Relaxed crystal structures

LaNiCuGe2 (P4/nmm), relaxed in r2SCAN:
{"group": "P4/nmm", "origin": 2, "cell": {"a": 4.214, "c": 9.852}, "sites": [["La", "2c", 0.25, 0.25, 0.2513], ["Ni", "2c", 0.25, 0.25, 0.6176], ["Cu", "2a", 0.75, 0.25, 0], ["Ge", "2b", 0.75, 0.25, 0.5], ["Ge", "2c", 0.25, 0.25, 0.8626]]}

LaRhAuGe2 (P4/nmm), relaxed in r2SCAN:
{"group": "P4/nmm", "origin": 2, "cell": {"a": 4.415, "c": 10.145}, "sites": [["La", "2c", 0.25, 0.25, 0.2562], ["Rh", "2c", 0.25, 0.25, 0.613], ["Au", "2a", 0.75, 0.25, 0], ["Ge", "2b", 0.75, 0.25, 0.5], ["Ge", "2c", 0.25, 0.25, 0.8501]]}

LaRhPdGe2 (P4/nmm), relaxed in r2SCAN:
{"group": "P4/nmm", "origin": 2, "cell": {"a": 4.39, "c": 9.906}, "sites": [["La", "2c", 0.25, 0.25, 0.2563], ["Rh", "2c", 0.25, 0.25, 0.6212], ["Pd", "2a", 0.75, 0.25, 0], ["Ge", "2b", 0.75, 0.25, 0.5], ["Ge", "2c", 0.25, 0.25, 0.8677]]}

LaRuAuGe2 (P4/nmm), relaxed in r2SCAN:
{"group": "P4/nmm", "origin": 2, "cell": {"a": 4.42, "c": 10.167}, "sites": [["La", "2c", 0.25, 0.25, 0.2567], ["Ru", "2c", 0.25, 0.25, 0.6142], ["Au", "2a", 0.75, 0.25, 0], ["Ge", "2b", 0.75, 0.25, 0.5], ["Ge", "2c", 0.25, 0.25, 0.8489]]}

LaRhAuGe2 (P4/nmm), no spin, relaxed in r2SCAN:
{"group": "P4/nmm", "origin": 2, "cell": {"a": 4.414, "c": 10.14}, "sites": [["La", "2c", 0.25, 0.25, 0.2558], ["Rh", "2c", 0.25, 0.25, 0.613], ["Au", "2a", 0.75, 0.25, 0], ["Ge", "2b", 0.75, 0.25, 0.5], ["Ge", "2c", 0.25, 0.25, 0.85]]}

LaIrPdGe2 (P4/nmm), relaxed in r2SCAN:
{"group": "P4/nmm", "origin": 2, "cell": {"a": 4.398, "c": 9.91}, "sites": [["La", "2c", 0.25, 0.25, 0.258], ["Ir", "2c", 0.25, 0.25, 0.6228], ["Pd", "2a", 0.75, 0.25, 0], ["Ge", "2b", 0.75, 0.25, 0.5], ["Ge", "2c", 0.25, 0.25, 0.8684]]}
